Relaxed structures: I4/mmm NbGa3(001) on Fm-3m CaF2(110)

3 cells of NbGa3(001) on 2 of CaF2(110), with [100] along [1-10]; the film is strained by +1.6% and −4.3% in the plane and +0.8% along its normal. The learned potential PET-MAD placed the film on the substrate, for up to three pairs of terminations. DFT then relaxed up to 6 Å on each side of the interface, with the rest of the substrate held and the rest of the film rigid, and the same atoms of each slab alone.

The interface (20 Ca, 40 F, 27 Ga and 9 Nb atoms), relaxed in r2SCAN+rVV10:
96
Lattice="3.8374 0 0 0 10.8537 0 0 0 44.8" pbc="T T F"
F 0.003 1.426 6.827
F 0.003 4 6.835
F 0.003 6.853 6.827
F 0.003 9.427 6.835
Ca 1.921 2.713 7.015
Ca 1.921 8.14 7.015
Ca 0.001 0 8.686
Ca 0.001 5.427 8.686
F 1.921 1.349 8.789
F 1.921 4.078 8.791
F 1.921 6.775 8.789
F 1.921 9.505 8.791
F 0.001 1.355 10.673
Ca 1.919 2.713 10.709
F 0.001 4.071 10.674
F 0.001 6.782 10.673
Ca 1.919 8.14 10.709
F 0.001 9.498 10.674
Ca 0 0 12.603
F 1.919 1.357 12.603
F 1.919 4.07 12.603
Ca 0 5.427 12.603
F 1.919 6.784 12.603
F 1.919 9.497 12.603
F 0 1.357 14.521
Ca 1.919 2.713 14.521
F 0 4.07 14.521
F 0 6.784 14.521
Ca 1.919 8.14 14.521
F 0 9.497 14.521
Ca 0 0 16.44
F 1.919 1.357 16.44
F 1.919 4.07 16.44
Ca 0 5.427 16.44
F 1.919 6.784 16.44
F 1.919 9.497 16.44
F 0 1.357 18.359
Ca 1.919 2.713 18.359
F 0 4.07 18.359
F 0 6.784 18.359
Ca 1.919 8.14 18.359
F 0 9.497 18.359
F 1.919 1.329 20.206
F 1.919 4.106 20.223
Ca 0 10.832 20.234
Ca 0 5.454 20.26
F 1.919 9.464 20.322
F 1.919 6.811 20.36
F 0.001 1.387 22.029
Ca 1.919 2.718 22.118
F 0 4.081 22.093
F 0 9.469 22.2
F 0 6.79 22.324
Ca 1.919 8.146 22.37
F 1.919 1.295 23.841
Ca 0.001 0.088 23.887
F 1.919 4.048 23.978
Ca 0 5.29 24.007
F 1.919 9.609 24.224
F 1.919 6.652 24.473
Ga 0 8.406 26.552
Ga 0 1.195 26.674
Ga 0 4.775 26.865
Nb 1.919 6.608 26.883
Nb 1.919 10.205 26.936
Nb 1.919 2.969 26.998
Ga 0 2.958 29.044
Ga 0 6.623 28.992
Ga 1.919 8.398 29.02
Ga 0 10.203 28.977
Ga 1.919 1.158 29.073
Ga 1.919 4.795 29.085
Ga 1.919 6.599 31.237
Ga 1.919 10.205 31.215
Nb 0.001 1.16 31.294
Ga 1.919 2.975 31.254
Nb 0.001 4.79 31.295
Nb 0.001 8.403 31.278
Ga 1.919 1.168 33.48
Ga 0 2.979 33.495
Ga 1.919 4.786 33.48
Ga 0 6.596 33.495
Ga 1.919 8.403 33.48
Ga 0 10.214 33.495
Nb 1.921 2.976 35.597
Nb 1.921 6.594 35.597
Nb 1.921 10.212 35.597
Ga 0.002 1.166 35.805
Ga 0.002 4.784 35.805
Ga 0.002 8.402 35.805
Ga 1.919 1.168 37.837
Ga 1.919 4.786 37.837
Ga 1.919 8.404 37.837
Ga 3.836 2.977 38.109
Ga 3.836 6.595 38.109
Ga 3.836 10.213 38.109

The strained slab of I4/mmm NbGa3(001) alone (27 Ga and 9 Nb atoms), relaxed in r2SCAN+rVV10:
36
Lattice="3.8374 0 0 0 10.8537 0 0 0 25.6" pbc="T T F"
Ga 3.833 1.328 7.073
Ga 3.833 4.946 7.063
Ga 3.833 8.562 7.064
Nb 1.914 3.136 7.581
Nb 1.914 6.754 7.581
Nb 1.914 10.373 7.58
Ga 3.832 3.138 9.605
Ga 3.832 6.755 9.605
Ga 3.832 10.372 9.604
Ga 1.914 1.328 9.671
Ga 1.914 4.947 9.67
Ga 1.914 8.563 9.67
Ga 1.913 3.136 11.823
Ga 1.913 6.755 11.825
Ga 1.913 10.373 11.823
Nb 3.832 1.328 11.915
Nb 3.832 4.945 11.914
Nb 3.832 8.564 11.913
Ga 1.912 1.328 14.1
Ga 3.831 3.139 14.115
Ga 1.912 4.946 14.1
Ga 3.831 6.756 14.115
Ga 1.912 8.563 14.1
Ga 3.831 10.374 14.115
Nb 1.914 3.136 16.217
Nb 1.914 6.754 16.217
Nb 1.914 10.372 16.217
Ga 3.833 1.326 16.425
Ga 3.833 4.944 16.425
Ga 3.833 8.562 16.425
Ga 1.912 1.328 18.457
Ga 1.912 4.946 18.457
Ga 1.912 8.564 18.457
Ga 3.829 3.137 18.729
Ga 3.829 6.755 18.729
Ga 3.829 10.373 18.729

The interface (20 Ca, 40 F, 27 Ga and 9 Nb atoms), relaxed in r2SCAN+rVV10:
96
Lattice="3.8374 0 0 0 10.8537 0 0 0 44.8" pbc="T T F"
F 0.003 1.426 6.63
F 0.003 4 6.638
F 0.003 6.853 6.63
F 0.003 9.427 6.638
Ca 1.921 2.713 6.817
Ca 1.921 8.14 6.817
Ca 0.001 0 8.489
Ca 0.001 5.427 8.489
F 1.921 1.349 8.592
F 1.921 4.078 8.594
F 1.921 6.775 8.592
F 1.921 9.505 8.594
F 0.001 1.355 10.475
Ca 1.919 2.713 10.511
F 0.001 4.071 10.476
F 0.001 6.782 10.475
Ca 1.919 8.14 10.511
F 0.001 9.498 10.476
Ca 0 0 12.405
F 1.919 1.357 12.405
F 1.919 4.07 12.405
Ca 0 5.427 12.405
F 1.919 6.784 12.405
F 1.919 9.497 12.405
F 0 1.357 14.324
Ca 1.919 2.713 14.324
F 0 4.07 14.324
F 0 6.784 14.324
Ca 1.919 8.14 14.324
F 0 9.497 14.324
Ca 0 0 16.243
F 1.919 1.357 16.243
F 1.919 4.07 16.243
Ca 0 5.427 16.243
F 1.919 6.784 16.243
F 1.919 9.497 16.243
F 0 1.357 18.161
Ca 1.919 2.713 18.161
F 0 4.07 18.161
F 0 6.784 18.161
Ca 1.919 8.14 18.161
F 0 9.497 18.161
Ca 0 10.851 20.05
F 1.919 1.355 20.085
F 1.919 4.067 20.081
Ca 0 5.426 20.051
F 1.919 6.784 20.083
F 1.919 9.494 20.088
F 0.001 1.36 21.972
Ca 1.919 2.716 22.048
F 0.001 4.058 21.963
F 0.001 6.786 21.968
F 0.001 9.485 21.977
Ca 1.919 8.128 22.055
Ca 0.001 5.417 23.77
Ca 0.001 10.852 23.756
F 1.92 1.298 23.932
F 1.92 4.113 23.893
F 1.92 6.724 23.899
F 1.92 9.541 23.944
Ga 1.928 8.874 26.715
Ga 1.928 1.633 26.774
Ga 0.009 3.429 26.848
Ga 1.928 5.257 26.843
Ga 0.009 7.081 26.853
Ga 0.009 10.68 26.956
Ga 0.009 1.64 29.031
Ga 0.009 5.253 29.005
Ga 0.009 8.865 29.009
Nb 1.928 3.443 29.099
Nb 1.928 7.063 29.106
Nb 1.927 10.678 29.101
Ga 1.928 1.634 31.316
Ga 0.009 3.447 31.288
Ga 1.928 5.254 31.311
Ga 0.009 7.06 31.287
Ga 1.928 8.868 31.313
Ga 0.009 10.676 31.29
Nb 0.009 1.634 33.458
Nb 0.009 5.252 33.458
Nb 0.009 8.87 33.458
Ga 1.929 3.442 33.597
Ga 1.929 7.06 33.597
Ga 1.929 10.678 33.597
Ga 1.931 1.634 35.731
Ga 1.931 5.252 35.731
Ga 1.931 8.869 35.731
Ga 0.011 3.444 35.752
Ga 0.011 7.062 35.752
Ga 0.011 10.68 35.752
Nb 1.932 3.441 37.785
Nb 1.932 7.059 37.785
Nb 1.932 10.677 37.785
Ga 0.018 1.629 38.181
Ga 0.018 5.247 38.181
Ga 0.018 8.864 38.181

The strained slab of I4/mmm NbGa3(001) alone (27 Ga and 9 Nb atoms), relaxed in r2SCAN+rVV10:
36
Lattice="3.8374 0 0 0 10.8537 0 0 0 25.6" pbc="T T F"
Ga 1.928 1.624 7.175
Ga 0.009 3.433 7.16
Ga 1.928 5.242 7.177
Ga 0.009 7.051 7.161
Ga 1.928 8.86 7.177
Ga 0.009 10.668 7.16
Ga 0.009 1.624 9.315
Ga 0.009 5.242 9.317
Ga 0.009 8.86 9.316
Nb 1.928 3.433 9.48
Nb 1.928 7.051 9.48
Nb 1.928 10.669 9.48
Ga 0.009 3.433 11.642
Ga 0.009 7.051 11.642
Ga 0.009 10.669 11.642
Ga 1.928 1.624 11.672
Ga 1.928 5.242 11.673
Ga 1.928 8.86 11.673
Nb 0.009 1.624 13.823
Nb 0.009 5.242 13.823
Nb 0.009 8.86 13.823
Ga 1.929 3.432 13.962
Ga 1.929 7.05 13.962
Ga 1.929 10.668 13.962
Ga 1.931 1.624 16.096
Ga 0.011 3.434 16.118
Ga 1.931 5.242 16.096
Ga 0.011 7.052 16.118
Ga 1.931 8.859 16.096
Ga 0.011 10.669 16.118
Nb 1.932 3.431 18.151
Nb 1.932 7.049 18.151
Nb 1.932 10.667 18.151
Ga 0.017 1.619 18.547
Ga 0.017 5.237 18.547
Ga 0.017 8.854 18.547
